Relaxed structures from a DFT study of these cases:
- 1-octanethiol adsorbed on amorphous Si3N4 with 4.3 NH2 and 4.3 NH per nm²
- the reaction OctSH → C8H17S* + H* (by S-H scission, opening one of the surface's Si-N bonds; OctSH = 1-octanethiol) on amorphous Si3N4 with 4.3 NH2 and 4.3 NH per nm²
- the reaction NH2* + OctSH → C8H17S* + NH3 (OctSH = 1-octanethiol) on amorphous Si3N4 with 4.3 NH2 and 4.3 NH per nm²

They can include metastable forms and reference structures, such as a clean host or a free molecule. Learned potentials proposed many of the starting structures, and made any amorphous part.

A slab (C8H71N91SSi62), relaxed in r2SCAN+rVV10 with the first 78 atoms held:
233
Lattice="14.8504 0 0 -0.2059 15.6823 0 0 0 32.5" pbc="T T F"
H 13.02 4.703 6
H 5.492 12.544 6
H 11.577 2.737 6.169
H 2.224 5.796 6.18
H 4.048 10.578 6.169
H 9.546 13.637 6.18
H 4.895 0.087 6.398
H 6.408 2.757 6.418
H 12.217 7.928 6.398
H 13.73 10.598 6.418
H 0.223 4.558 6.589
H 7.545 12.399 6.589
H 4.157 3.87 6.727
H 11.479 11.711 6.727
H 0.017 7.137 6.786
H 7.34 14.978 6.786
Si 12.192 3.86 6.898
Si 4.664 11.701 6.898
H 9.923 7.277 7.009
H 2.395 15.118 7.009
H 13.265 0.943 7.178
H 5.736 8.784 7.178
N 12.342 7.451 7.282
N 4.814 15.292 7.282
H 1.965 1.413 7.474
N 8.97 2.868 7.483
N 0.587 4.529 7.536
Si 2.178 5.07 7.478
H 9.287 9.254 7.474
N 1.441 10.709 7.483
N 7.909 12.37 7.536
Si 9.501 12.911 7.478
N 3.631 4.099 7.553
H 8.647 6.42 7.608
H 5.314 6.986 7.606
N 10.953 11.94 7.553
H 1.118 14.262 7.608
H 12.636 14.827 7.606
Si 7.124 2.7 7.714
N 10.98 4.927 7.706
Si 14.446 10.541 7.714
N 3.452 12.768 7.706
N 5.484 6.014 7.828
N 12.807 13.855 7.828
Si 10.975 6.671 7.867
Si 13.918 7.426 7.882
Si 3.447 14.512 7.867
Si 6.389 15.267 7.882
N 8.33 5.551 8.019
N 0.802 13.392 8.019
N 13.073 3.293 8.276
N 5.545 11.134 8.276
N 2.119 1.667 8.433
Si 9.514 4.366 8.401
N 9.441 9.508 8.433
Si 1.986 12.207 8.401
N 6.909 1.189 8.522
Si 13.011 1.568 8.501
N 14.232 9.03 8.522
Si 5.483 9.41 8.501
Si 4.238 5.205 8.708
Si 11.56 13.046 8.708
Si 14.318 4.451 8.774
Si 6.811 5.541 8.783
N 2.79 6.118 8.84
Si 6.79 12.292 8.774
Si 14.133 13.382 8.783
N 10.112 13.959 8.84
Si 9.845 1.893 8.914
N 6.641 3.792 8.904
Si 2.317 9.734 8.914
N 13.964 11.633 8.904
N 11.346 1.037 8.985
N 3.818 8.878 8.985
N 14.023 6.166 9.137
N 6.495 14.007 9.137
N 10.729 7.092 9.543
N 3.201 14.934 9.543
Si 3.14 1.026 9.627
N 14.387 1.168 9.566
Si 0.963 2.193 9.616
Si 10.462 8.869 9.626
N 6.861 9.01 9.558
Si 8.285 10.036 9.618
N 9.861 3.388 9.786
Si 2.903 7.546 9.838
N 2.324 11.233 9.784
Si 10.225 15.387 9.838
N 9.027 0.708 9.889
N 1.501 8.549 9.89
N 4.624 1.683 9.995
Si 5.54 3.097 10.036
N 0.452 3.792 9.995
N 11.948 9.523 9.998
Si 12.866 10.937 10.04
N 7.761 11.63 10.006
Si 7.382 1.084 10.217
Si 14.707 8.927 10.217
N 4.676 4.535 10.345
N 6.419 6.389 10.315
N 12.001 12.376 10.345
N 13.744 14.225 10.318
N 2.151 1.867 10.807
Si 13.8 6.345 10.823
N 9.476 9.711 10.805
Si 6.274 14.181 10.825
Si 14.517 0.028 10.899
Si 6.985 7.877 10.896
N 6.776 2.479 11.1
Si 11.018 6.259 11.095
N 14.115 10.326 11.093
Si 3.5 14.097 11.1
N 6.359 0.109 11.253
N 12.508 5.33 11.273
N 13.683 7.954 11.255
N 4.986 13.162 11.274
Si 10.181 3.419 11.449
Si 2.653 11.253 11.441
Si 5.72 5.374 11.51
N 3.519 7.368 11.458
Si 13.047 13.207 11.514
N 10.842 15.216 11.457
Si 4.934 1.017 11.613
Si 0.703 4.339 11.62
N 0.389 5.972 11.598
N 8.426 7.318 11.618
Si 12.252 8.854 11.614
Si 8.021 12.179 11.633
N 7.713 13.813 11.602
N 0.901 15.146 11.62
N 9.943 5.097 11.734
N 11.707 2.662 11.83
N 4.182 10.495 11.789
N 2.432 12.931 11.759
N 11.082 7.666 12.148
N 3.554 15.512 12.141
N 9.63 12.172 12.244
N 13.687 0.742 12.272
Si 11.938 0.951 12.278
Si 2.69 2.665 12.259
N 2.304 4.331 12.253
N 6.16 8.59 12.263
Si 4.411 8.795 12.272
Si 10.018 10.507 12.26
Si 12.726 3.982 12.394
N 7.164 4.759 12.368
Si 8.521 5.788 12.418
Si 5.196 11.796 12.391
N 14.49 12.593 12.38
Si 0.997 13.619 12.43
N 9.077 2.646 12.504
Si 7.444 3.078 12.537
Si 3.105 5.93 12.542
H 0.549 6.461 12.474
N 1.558 10.481 12.505
Si -0.077 10.908 12.541
Si 10.429 13.768 12.539
H 7.876 14.307 12.475
N 4.333 2.329 12.591
N 14.392 3.452 12.567
N 11.668 10.179 12.58
N 6.866 11.308 12.61
Si 2.149 0.11 12.84
Si 9.468 7.957 12.844
N 4.754 5.657 12.901
N 12.079 13.504 12.897
Si 14.696 1.872 13.219
H 9.481 2.082 13.241
Si 7.172 9.711 13.242
H 1.98 9.933 13.247
N 1.613 1.696 13.305
N 8.952 9.546 13.313
H 4.825 2.651 13.417
H 12.125 10.431 13.45
H 5.089 5.182 13.726
H 12.421 13.058 13.735
N 2.124 6.516 13.819
N 9.446 14.351 13.813
N 11.359 0.947 13.919
N 12.189 4.53 13.939
N 9.012 6.629 13.875
N 3.812 8.818 13.905
N 1.488 14.475 13.878
N 6.742 2.531 14.032
H 11.896 5.493 14.014
N 14.081 10.343 14.033
N 4.643 12.214 13.972
H 3.923 12.921 14.026
H 6.836 1.545 14.249
H 2.26 7.452 14.172
H 9.619 15.272 14.192
H 14.234 9.368 14.26
H 11.544 1.833 14.377
H 4.136 9.668 14.364
H 11.742 0.214 14.505
H 1.743 5.867 14.489
H 4.129 8.038 14.47
H 9.06 13.695 14.473
H 9.61 6.21 14.573
H 2.033 14.096 14.638
H 5.358 12.383 14.662
H 7.042 3.063 14.839
H 12.7 4.223 14.754
H 14.339 10.901 14.837
N 6.569 9.577 14.85
H 5.934 14.868 14.948
H 0.828 3.583 15.106
H 6.401 8.621 15.137
H 4.517 1.126 15.237
S 14.038 1.832 15.271
H 3.187 3.301 15.444
H 7.176 10.004 15.54
H 1.861 1.279 15.828
C 0.516 2.923 15.921
H 7.341 13.071 15.945
C 5.886 14.688 16.03
H 5.029 14.022 16.18
C 4.501 0.952 16.321
H 8.028 14.642 16.375
H 3.692 0.235 16.501
C 1.708 2.149 16.466
C 2.977 2.994 16.478
C 7.157 13.995 16.501
H 6.643 1.016 16.584
H 0.054 3.548 16.689
C 5.814 0.316 16.755
C 4.195 2.262 17.038
H 5.069 2.92 16.969
H 2.81 3.917 17.047
H 1.484 1.777 17.472
H 7.092 13.735 17.56
H 5.795 0.136 17.837
H 4.046 2.064 18.107

A slab (C8H74N92SSi62), relaxed in r2SCAN+rVV10 with the first 78 atoms held:
237
Lattice="14.8504 0 0 -0.2059 15.6823 0 0 0 32.5" pbc="T T F"
H 13.02 4.703 6
H 5.492 12.544 6
H 11.577 2.737 6.169
H 2.224 5.796 6.18
H 4.048 10.578 6.169
H 9.546 13.637 6.18
H 4.895 0.087 6.398
H 6.408 2.757 6.418
H 12.217 7.928 6.398
H 13.73 10.598 6.418
H 0.223 4.558 6.589
H 7.545 12.399 6.589
H 4.157 3.87 6.727
H 11.479 11.711 6.727
H 0.017 7.137 6.786
H 7.34 14.978 6.786
Si 12.192 3.86 6.898
Si 4.664 11.701 6.898
H 9.923 7.277 7.009
H 2.395 15.118 7.009
H 13.265 0.943 7.178
H 5.736 8.784 7.178
N 12.342 7.451 7.282
N 4.814 15.292 7.282
H 1.965 1.413 7.474
N 8.97 2.868 7.483
N 0.587 4.529 7.536
Si 2.178 5.07 7.478
H 9.287 9.254 7.474
N 1.441 10.709 7.483
N 7.909 12.37 7.536
Si 9.501 12.911 7.478
N 3.631 4.099 7.553
H 8.647 6.42 7.608
H 5.314 6.986 7.606
N 10.953 11.94 7.553
H 1.118 14.262 7.608
H 12.636 14.827 7.606
Si 7.124 2.7 7.714
N 10.98 4.927 7.706
Si 14.446 10.541 7.714
N 3.452 12.768 7.706
N 5.484 6.014 7.828
N 12.807 13.855 7.828
Si 10.975 6.671 7.867
Si 13.918 7.426 7.882
Si 3.447 14.512 7.867
Si 6.389 15.267 7.882
N 8.33 5.551 8.019
N 0.802 13.392 8.019
N 13.073 3.293 8.276
N 5.545 11.134 8.276
N 2.119 1.667 8.433
Si 9.514 4.366 8.401
N 9.441 9.508 8.433
Si 1.986 12.207 8.401
N 6.909 1.189 8.522
Si 13.011 1.568 8.501
N 14.232 9.03 8.522
Si 5.483 9.41 8.501
Si 4.238 5.205 8.708
Si 11.56 13.046 8.708
Si 14.318 4.451 8.774
Si 6.811 5.541 8.783
N 2.79 6.118 8.84
Si 6.79 12.292 8.774
Si 14.133 13.382 8.783
N 10.112 13.959 8.84
Si 9.845 1.893 8.914
N 6.641 3.792 8.904
Si 2.317 9.734 8.914
N 13.964 11.633 8.904
N 11.346 1.037 8.985
N 3.818 8.878 8.985
N 14.023 6.166 9.137
N 6.495 14.007 9.137
N 10.729 7.092 9.543
N 3.201 14.934 9.543
Si 3.14 1.026 9.628
N 14.389 1.174 9.559
Si 0.965 2.198 9.615
Si 10.461 8.868 9.63
N 6.859 9.007 9.56
Si 8.284 10.033 9.617
N 9.86 3.392 9.787
Si 2.9 7.545 9.84
N 2.33 11.232 9.788
Si 10.226 15.386 9.835
N 9.029 0.709 9.893
N 1.498 8.552 9.892
N 4.625 1.682 9.999
Si 5.544 3.095 10.04
N 0.448 3.795 9.999
N 11.943 9.527 10
Si 12.862 10.938 10.039
N 7.769 11.63 9.998
Si 7.382 1.083 10.216
Si 14.702 8.927 10.218
N 4.678 4.533 10.343
N 6.422 6.382 10.317
N 12 12.378 10.343
N 13.738 14.236 10.311
N 2.151 1.87 10.806
Si 13.801 6.345 10.821
N 9.469 9.705 10.811
Si 6.27 14.184 10.824
Si 14.518 0.036 10.893
Si 6.982 7.871 10.898
N 6.793 2.483 11.094
Si 11.022 6.263 11.101
N 14.095 10.32 11.106
Si 3.495 14.1 11.1
N 13.676 7.951 11.243
N 6.359 0.111 11.255
N 12.51 5.326 11.271
N 4.98 13.165 11.269
Si 10.181 3.415 11.447
Si 5.724 5.364 11.511
N 3.512 7.368 11.46
Si 2.652 11.257 11.451
Si 13.044 13.217 11.506
N 10.849 15.209 11.451
Si 4.927 1.012 11.616
Si 0.71 4.348 11.621
N 0.394 5.982 11.599
N 8.424 7.306 11.62
Si 12.257 8.861 11.62
Si 8.024 12.179 11.622
N 7.714 13.813 11.591
N 0.903 15.155 11.609
N 11.71 2.655 11.818
N 9.958 5.093 11.763
N 4.18 10.502 11.824
N 2.427 12.937 11.758
N 11.076 7.673 12.141
N 3.548 15.513 12.142
N 2.311 4.33 12.237
N 9.629 12.17 12.246
N 13.696 0.752 12.263
Si 11.944 0.94 12.268
Si 2.694 2.666 12.26
N 6.155 8.585 12.264
Si 4.402 8.787 12.275
Si 10.011 10.503 12.268
Si 12.737 3.968 12.369
N 7.167 4.748 12.38
Si 8.519 5.781 12.429
Si 5.205 11.819 12.394
N 14.489 12.604 12.356
Si 0.992 13.629 12.418
N 9.089 2.654 12.521
Si 7.448 3.064 12.544
Si 3.107 5.924 12.548
H 0.511 6.477 12.477
N 1.55 10.498 12.516
Si -0.087 10.92 12.547
Si 10.427 13.765 12.534
H 7.866 14.304 12.466
N 4.341 2.336 12.584
N 14.399 3.475 12.583
N 11.652 10.164 12.604
N 6.869 11.304 12.584
Si 2.143 0.12 12.838
Si 9.465 7.958 12.839
N 4.758 5.657 12.895
N 12.077 13.5 12.897
Si 14.697 1.888 13.223
H 9.501 2.052 13.225
Si 7.157 9.718 13.225
H 1.961 9.901 13.227
N 1.619 1.706 13.313
N 8.934 9.54 13.318
H 12.154 10.493 13.424
H 4.799 2.598 13.45
H 5.095 5.204 13.731
H 12.406 13.009 13.716
N 9.451 14.35 13.805
N 11.344 0.923 13.903
N 12.273 4.541 13.945
N 2.173 6.448 13.876
N 9.001 6.639 13.882
N 3.779 8.777 13.896
N 1.464 14.486 13.874
N 6.75 2.486 14.028
H 11.311 4.847 14.029
N 14.049 10.398 14.037
N 4.77 12.403 13.954
H 3.85 12.804 14.065
H 9.499 15.299 14.139
H 6.839 1.495 14.221
H 2.074 7.407 14.166
H 14.136 9.405 14.26
H 11.58 0.073 14.404
H 11.777 1.684 14.418
H 1.59 5.802 14.382
H 13.382 6.129 14.442
H 3.955 7.926 14.418
H 4.191 9.54 14.423
H 8.954 13.715 14.405
H 9.572 6.264 14.625
H 2.024 14.109 14.625
H 12.518 3.924 14.711
H 5.016 11.819 14.743
N 14.043 1.839 14.829
H 7.047 2.999 14.849
N 6.504 9.645 14.827
H 14.365 10.933 14.836
H 11.81 8.341 14.927
H 13.935 0.897 15.186
S 13.889 7.153 15.2
H 6.339 8.7 15.151
H 6.743 13.752 15.221
H 8.554 11.816 15.368
H 14.623 2.347 15.488
H 7.095 10.106 15.509
H 10.325 9.968 15.607
C 12.259 7.774 15.746
H 11.625 6.909 15.955
C 6.967 13.953 16.272
H 7.74 14.727 16.325
C 8.707 12.101 16.42
H 9.484 12.876 16.412
H 11.268 11.121 16.542
C 10.519 10.322 16.625
H 6.059 14.362 16.719
H 13.11 9.445 16.798
H 6.624 11.936 16.948
C 12.41 8.625 16.997
C 7.421 12.689 16.992
H 8.466 10.112 17.23
C 9.23 10.9 17.198
C 11.084 9.201 17.491
H 10.345 8.394 17.569
H 12.865 8.012 17.781
H 7.574 12.903 18.056
H 9.393 11.197 18.241
H 11.225 9.582 18.508
